Relaxed crystal structures

Sr3V2MoGe3 (Pmmm), relaxed in r2SCAN:
{"group": "Pmmm", "cell": {"a": 4.251, "b": 5.337, "c": 10.767}, "sites": [["Sr", "1a", 0, 0, 0], ["Sr", "2t", 0.5, 0.5, 0.2292], ["V", "2n", 0, 0.2644, 0.5], ["Mo", "1d", 0.5, 0, 0.5], ["Ge", "1h", 0.5, 0.5, 0.5], ["Ge", "2q", 0, 0, 0.3042]]}

Sr3V2MoGe3 (Pmmn), relaxed in r2SCAN:
{"group": "Pmmn", "origin": 1, "cell": {"a": 12.12, "b": 4.049, "c": 9.09}, "sites": [["Mo", "2a", 0, 0, 0.0032], ["V", "4f", 0.3377, 0, -0.0015], ["Ge", "2b", 0, 0.5, 0.1872], ["Ge", "4f", 0.1674, 0, 0.823], ["Sr", "2b", 0, 0.5, 0.68], ["Sr", "4f", 0.1679, 0, 0.3217]]}

Sr3V2MoGe3 (Pmmn), relaxed in r2SCAN:
{"group": "Pmmn", "origin": 1, "cell": {"a": 4.565, "b": 4.322, "c": 21.835}, "sites": [["Mo", "2a", 0, 0, -0.0017], ["V", "2b", 0, 0.5, 0.0634], ["V", "2b", 0, 0.5, 0.9361], ["Ge", "2a", 0, 0, 0.1333], ["Sr", "2a", 0, 0, 0.8224], ["Sr", "2a", 0, 0, 0.2952], ["Ge", "2a", 0, 0, 0.6672], ["Ge", "2b", 0, 0.5, 0.5957], ["Sr", "2b", 0, 0.5, 0.4399]]}

Sr3V2MoGe3 (Pmma), relaxed in r2SCAN:
{"group": "Pmma", "cell": {"a": 4.211, "b": 4.627, "c": 87.187}, "sites": [["V", "2e", 0.25, 0, 0.0086], ["V", "2f", 0.75, 0.5, 0.0086], ["Mo", "2f", 0.25, 0.5, 0.0255], ["Mo", "2e", 0.75, 0, 0.0256], ["V", "2e", 0.25, 0, 0.0425], ["V", "2f", 0.75, 0.5, 0.0424], ["V", "2f", 0.25, 0.5, 0.0597], ["V", "2e", 0.75, 0, 0.0598], ["Mo", "2e", 0.25, 0, 0.0766], ["Mo", "2f", 0.75, 0.5, 0.0769], ["V", "2f", 0.25, 0.5, 0.0928], ["V", "2e", 0.75, 0, 0.0926], ["Ge", "2e", 0.25, 0, 0.1099], ["Sr", "2f", 0.75, 0.5, 0.1213], ["Sr", "2e", 0.25, 0, 0.1505], ["Ge", "2f", 0.75, 0.5, 0.1598], ["Ge", "2f", 0.25, 0.5, 0.178], ["Sr", "2e", 0.75, 0, 0.187], ["Sr", "2f", 0.25, 0.5, 0.217], ["Ge", "2e", 0.75, 0, 0.226], ["Ge", "2e", 0.25, 0, 0.2443], ["Sr", "2f", 0.75, 0.5, 0.2533], ["Sr", "2e", 0.25, 0, 0.2832], ["Ge", "2f", 0.75, 0.5, 0.2922], ["Ge", "2f", 0.25, 0.5, 0.3105], ["Sr", "2e", 0.75, 0, 0.3195], ["Sr", "2f", 0.25, 0.5, 0.3494], ["Ge", "2e", 0.75, 0, 0.3584], ["Ge", "2e", 0.25, 0, 0.3767], ["Sr", "2f", 0.75, 0.5, 0.3857], ["Sr", "2e", 0.25, 0, 0.4156], ["Ge", "2f", 0.75, 0.5, 0.4247], ["Ge", "2f", 0.25, 0.5, 0.4429], ["Sr", "2e", 0.75, 0, 0.4519], ["Sr", "2f", 0.25, 0.5, 0.4818], ["Ge", "2e", 0.75, 0, 0.4909]]}

Sr3V2MoGe3 (Pmm2), relaxed in r2SCAN:
{"group": "Pmm2", "cell": {"a": 4.887, "b": 4.77, "c": 75.016}, "sites": [["Ge", "1a", 0, 0, 0], ["V", "2h", 0.5, 0.2469, 0.0026], ["Ge", "1d", 0.5, 0.5, 0.0336], ["Mo", "2e", 0.2475, 0, 0.0325], ["Ge", "1a", 0, 0, 0.0645], ["V", "2h", 0.5, 0.2489, 0.0646], ["Ge", "1d", 0.5, 0.5, 0.0963], ["Mo", "2e", 0.2498, 0, 0.0963], ["Ge", "1a", 0, 0, 0.1281], ["V", "2h", 0.5, 0.2498, 0.128], ["Ge", "1d", 0.5, 0.5, 0.1596], ["Mo", "2e", 0.2502, 0, 0.1598], ["Ge", "1a", 0, 0, 0.1916], ["V", "2h", 0.5, 0.2549, 0.1915], ["Ge", "1d", 0.5, 0.5, 0.2227], ["Mo", "2e", 0.2504, 0, 0.2233], ["V", "1b", 0, 0.5, 0.0169], ["V", "1b", 0, 0.5, 0.0484], ["V", "1b", 0, 0.5, 0.0805], ["V", "1b", 0, 0.5, 0.1122], ["V", "1b", 0, 0.5, 0.144], ["V", "1b", 0, 0.5, 0.1758], ["V", "1b", 0, 0.5, 0.2078], ["V", "1b", 0, 0.5, 0.2391], ["Ge", "1a", 0, 0, 0.2554], ["Sr", "1d", 0.5, 0.5, 0.2662], ["Sr", "1a", 0, 0, 0.2972], ["Ge", "1d", 0.5, 0.5, 0.3107], ["Sr", "1b", 0, 0.5, 0.3383], ["Sr", "1c", 0.5, 0, 0.3386], ["Ge", "1a", 0, 0, 0.3663], ["Sr", "1d", 0.5, 0.5, 0.3794], ["Sr", "1a", 0, 0, 0.4105], ["Ge", "1d", 0.5, 0.5, 0.4218], ["Ge", "1c", 0.5, 0, 0.4403], ["Sr", "1b", 0, 0.5, 0.4515], ["Sr", "1c", 0.5, 0, 0.4826], ["Ge", "1b", 0, 0.5, 0.4958], ["Sr", "1a", 0, 0, 0.5238], ["Sr", "1d", 0.5, 0.5, 0.5233], ["Ge", "1c", 0.5, 0, 0.5514], ["Sr", "1b", 0, 0.5, 0.5645], ["Sr", "1c", 0.5, 0, 0.5956], ["Ge", "1b", 0, 0.5, 0.6069], ["Ge", "1a", 0, 0, 0.6253], ["Sr", "1d", 0.5, 0.5, 0.6366], ["Sr", "1a", 0, 0, 0.6677], ["Ge", "1d", 0.5, 0.5, 0.6808], ["Sr", "1b", 0, 0.5, 0.7084], ["Sr", "1c", 0.5, 0, 0.7089], ["Ge", "1a", 0, 0, 0.7365], ["Sr", "1d", 0.5, 0.5, 0.7496], ["Sr", "1a", 0, 0, 0.7807], ["Ge", "1d", 0.5, 0.5, 0.792], ["Ge", "1c", 0.5, 0, 0.8104], ["Sr", "1b", 0, 0.5, 0.8216], ["Sr", "1c", 0.5, 0, 0.8528], ["Ge", "1b", 0, 0.5, 0.866], ["Sr", "1a", 0, 0, 0.894], ["Sr", "1d", 0.5, 0.5, 0.8937], ["Ge", "1c", 0.5, 0, 0.9221], ["Sr", "1b", 0, 0.5, 0.9352], ["Sr", "1c", 0.5, 0, 0.9636], ["Ge", "1b", 0, 0.5, 0.9821]]}

Sr3V2MoGe3 (P21/m), relaxed in r2SCAN:
{"group": "P2_1/m", "cell": {"a": 4.883, "b": 4.223, "c": 84.573, "beta": 91.9}, "sites": [["Mo", "2e", 0.8579, 0.25, 0.0039], ["V", "2e", 0.5913, 0.75, 0.0122], ["V", "2e", 0.3231, 0.25, 0.0203], ["Mo", "2e", 0.0519, 0.75, 0.0282], ["V", "2e", 0.7838, 0.25, 0.036], ["V", "2e", 0.5097, 0.75, 0.0438], ["Mo", "2e", 0.24, 0.25, 0.0521], ["V", "2e", 0.9663, 0.75, 0.0598], ["V", "2e", 0.7001, 0.25, 0.0683], ["Mo", "2e", 0.4166, 0.75, 0.0756], ["V", "2e", 0.17, 0.25, 0.0842], ["V", "2e", 0.8649, 0.75, 0.0887], ["Ge", "2e", 0.2953, 0.75, 0.1065], ["Sr", "2e", 0.7627, 0.25, 0.1164], ["Sr", "2e", 0.2958, 0.75, 0.1463], ["Ge", "2e", 0.8005, 0.25, 0.1558], ["Ge", "2e", 0.8129, 0.75, 0.1746], ["Sr", "2e", 0.3176, 0.25, 0.1831], ["Sr", "2e", 0.8352, 0.75, 0.2137], ["Ge", "2e", 0.3403, 0.25, 0.2225], ["Ge", "2e", 0.3512, 0.75, 0.2414], ["Sr", "2e", 0.8563, 0.25, 0.2502], ["Sr", "2e", 0.3739, 0.75, 0.2807], ["Ge", "2e", 0.8789, 0.25, 0.2895], ["Ge", "2e", 0.8898, 0.75, 0.3084], ["Sr", "2e", 0.3949, 0.25, 0.3172], ["Sr", "2e", 0.9124, 0.75, 0.3477], ["Ge", "2e", 0.4175, 0.25, 0.3565], ["Ge", "2e", 0.4284, 0.75, 0.3754], ["Sr", "2e", 0.9334, 0.25, 0.3842], ["Sr", "2e", 0.451, 0.75, 0.4147], ["Ge", "2e", 0.956, 0.25, 0.4235], ["Ge", "2e", 0.9669, 0.75, 0.4425], ["Sr", "2e", 0.472, 0.25, 0.4512], ["Sr", "2e", 0.9895, 0.75, 0.4818], ["Ge", "2e", 0.4946, 0.25, 0.4905]]}

Sr3V2MoGe3 (P21/c), relaxed in r2SCAN:
{"group": "P2_1/c", "cell": {"a": 27.079, "b": 8.548, "c": 7.552, "beta": 96.44}, "sites": [["Sr", "4e", 0.0163, 0.1794, 0.1653], ["Sr", "4e", 0.1197, 0.6793, 0.7001], ["Sr", "4e", 0.1441, 0.1758, 0.5281], ["Sr", "4e", 0.2091, 0.5232, 0.3929], ["Sr", "4e", 0.3109, 0.1434, 0.6413], ["Sr", "4e", 0.3129, 0.6458, 0.7126], ["V", "4e", 0.4219, 0.1256, 0.3834], ["V", "4e", 0.4228, 0.6272, 0.3863], ["V", "4e", 0.4851, 0.1245, 0.0763], ["V", "4e", 0.4863, 0.6249, 0.0781], ["Mo", "4e", 0.4483, 0.1248, 0.7276], ["Mo", "4e", 0.4491, 0.6255, 0.7295], ["Ge", "4e", 0.0464, 0.5388, 0.0219], ["Ge", "4e", 0.0848, 0.0294, 0.8419], ["Ge", "4e", 0.224, 0.6151, 0.991], ["Ge", "4e", 0.228, 0.1168, 0.2794], ["Ge", "4e", 0.3903, 0.1192, 0.035], ["Ge", "4e", 0.3925, 0.624, 0.0456]]}
